Relaxed surfaces of Be4BS4P (R3m)

Miller indices refer to the conventional cell with roughly a = 3.4 Å, c = 42.0 Å. A slab's termination, or an adsorbate's site, needn't be the most stable one. Unless it was free, the lattice is the bulk crystal's, which may come from another functional.

A (0 1 -1 20) slab (6 B, 24 Be, 6 P and 24 S atoms), relaxed in r2SCAN with the first 20 atoms held:
60
Lattice="3.3799 0 0 0 24.0122 0 0 0 22.3181" pbc="T T F"
S 0 15.987 10.231
S 0 20.799 10.246
S 0 1.606 10.269
Be 1.69 2.831 10.302
S 0 6.425 10.292
Be 1.69 7.647 10.322
B 1.69 12.446 10.316
Be 1.69 17.204 10.255
Be 1.69 22.024 10.279
P 0 11.292 10.381
S 1.69 13.608 11.937
Be 0 0.452 12.008
S 1.69 4.047 11.998
Be 0 5.268 12.027
B 0 10.067 12.022
Be 0 14.826 11.961
S 1.69 18.421 11.951
Be 0 19.645 11.985
S 1.69 23.239 11.974
P 1.69 8.913 12.087
S 0 1.56 6.714
S 0 6.393 6.732
S 0 11.179 6.721
S 0 20.777 6.679
P 0 15.925 7.044
Be 1.69 2.538 7.193
Be 1.69 7.352 7.218
Be 1.69 12.118 7.205
Be 1.69 21.762 7.164
B 1.69 16.844 7.452
Be 0 19.682 8.428
Be 0 0.462 8.488
Be 0 5.268 8.507
Be 0 10.073 8.538
S 1.69 18.407 8.464
S 1.69 23.226 8.547
S 1.69 4.031 8.554
S 1.69 8.858 8.582
P 1.69 13.622 8.713
B 0 14.719 8.672
S 0 1.666 13.735
P 0 6.648 13.73
B 1.69 7.751 13.716
S 0 11.224 13.656
Be 1.69 12.427 13.726
S 0 16.018 13.683
S 0 20.837 13.696
Be 1.69 2.931 13.81
Be 1.69 17.245 13.758
Be 1.69 22.089 13.767
B 0 5.196 14.957
Be 0 14.5 15.042
Be 0 0.161 15.077
Be 0 9.73 15.053
Be 0 19.337 15.058
P 1.69 4.336 15.454
S 1.69 8.771 15.49
S 1.69 13.538 15.504
S 1.69 18.358 15.517
S 1.69 23.175 15.534

A (11-20) slab (7 B, 28 Be, 7 P and 28 S atoms), relaxed in r2SCAN:
70
Lattice="5.8542 0 0 1.9514 13.9923 0 0 0 23.7798" pbc="T T F"
S 5.838 2.121 6.648
S 5.865 10.384 6.62
S 3.901 13.249 6.608
S 1.951 7.52 6.72
P 3.894 5.062 6.941
Be 0.206 0.17 7.083
Be 6.04 8.444 7.13
Be 4.119 11.305 7.07
Be 4.098 2.982 7.208
B 2.162 5.769 7.37
Be 0.907 2.791 8.422
Be 2.9 8.309 8.443
S 2.894 10.399 8.438
Be 6.787 11.126 8.362
S 6.786 13.225 8.428
Be 4.817 13.938 8.376
S 2.853 2.031 8.482
S 4.851 7.611 8.541
P 0.914 4.968 8.599
B 4.857 5.63 8.605
S 5.801 2.057 10.172
Be 3.844 2.795 10.202
P 3.883 4.989 10.241
S 1.93 7.605 10.194
Be 5.831 8.355 10.218
S 5.839 10.437 10.161
Be 3.865 11.143 10.18
S 3.862 13.228 10.155
Be 7.75 13.956 10.177
B 1.942 5.602 10.254
S 2.867 2.054 11.89
Be 0.915 2.793 11.89
P 0.941 4.979 11.89
B 4.85 5.601 11.89
S 4.854 7.604 11.89
Be 2.902 8.332 11.89
S 2.899 10.417 11.89
Be 6.793 11.156 11.89
S 6.784 13.237 11.89
Be 4.818 13.955 11.89
P 3.883 4.989 13.539
B 1.942 5.602 13.526
S 5.801 2.057 13.608
Be 3.844 2.795 13.578
S 1.93 7.605 13.586
Be 5.831 8.355 13.561
S 5.839 10.437 13.619
Be 3.865 11.143 13.6
S 3.862 13.228 13.625
Be 7.75 13.956 13.603
P 0.914 4.968 15.181
B 4.857 5.63 15.174
S 4.851 7.611 15.239
S 2.853 2.031 15.298
Be 2.9 8.309 15.337
S 2.894 10.399 15.342
Be 0.907 2.791 15.358
Be 6.787 11.126 15.418
S 6.786 13.225 15.352
Be 4.817 13.938 15.404
B 2.162 5.769 16.41
Be 4.098 2.982 16.572
Be 6.04 8.444 16.65
Be 0.206 0.17 16.697
Be 4.119 11.305 16.709
P 3.894 5.062 16.838
S 5.838 2.121 17.132
S 1.951 7.52 17.059
S 5.865 10.384 17.159
S 3.901 13.249 17.172

A (11-23) slab (7 B, 28 Be, 7 P and 28 S atoms), relaxed in r2SCAN with the first 26 atoms held:
70
Lattice="5.8542 0 0 -0.9757 14.094 0 0 0 25.1342" pbc="T T F"
S 3.903 12.757 10.514
Be 1.951 13.492 10.603
S 2.927 1.47 10.854
Be 0.976 2.2 10.942
P 0.976 4.356 11.202
B 4.879 4.972 11.277
S 4.879 6.952 11.516
Be 2.927 7.676 11.603
S 2.927 9.748 11.853
Be 0.976 10.483 11.942
S 0.976 12.554 12.192
Be 4.879 13.289 12.281
S 0 1.267 12.531
Be 3.903 1.998 12.62
P 3.903 4.154 12.88
B 1.951 4.769 12.954
S 1.951 6.749 13.193
Be 0 7.473 13.281
S 0 9.545 13.531
Be 3.903 10.281 13.62
S 3.903 12.351 13.87
Be 1.951 13.087 13.959
S 2.927 1.064 14.209
Be 0.976 1.795 14.297
P 0.976 3.951 14.558
B 4.879 4.566 14.632
S 0.086 10.415 6.613
S 3.934 13.255 6.999
Be 4.287 11.256 7.124
S 2.942 1.954 7.356
Be 2.18 14.042 7.558
Be 1.203 2.724 7.997
P 0.99 4.82 7.975
S 4.95 7.293 8.042
Be 0.942 10.871 8.321
S 2.962 10.162 8.4
B 5.12 5.489 8.483
Be 3.194 8.158 8.522
S 0.986 12.97 8.817
Be 4.87 13.671 8.796
S -0.03 1.643 9.177
Be 3.875 2.393 9.169
P 3.859 4.536 9.588
B 1.96 5.206 9.67
S 1.963 7.184 9.847
Be 0.005 7.928 9.847
S 0.02 9.975 10.144
Be 3.912 10.686 10.205
S 4.862 6.541 14.919
Be 2.931 7.286 14.984
S 2.912 9.346 15.271
Be 0.938 10.048 15.38
S 0.961 12.143 15.61
Be 4.845 12.84 15.72
S -0.014 0.852 15.942
Be 3.865 1.546 16.028
P 3.871 3.739 16.133
B 1.928 4.388 16.193
Be 0.118 7.29 16.44
S 1.934 6.368 16.646
Be 4.123 10.098 16.726
S 0.019 9.16 17.095
Be 2.182 12.89 17.053
Be 1.245 1.566 17.351
S 3.932 11.966 17.422
B 4.93 4.227 17.684
S 2.981 0.687 17.757
P 0.951 3.647 17.819
Be 2.425 5.074 18.249
S 4.247 5.116 19.06
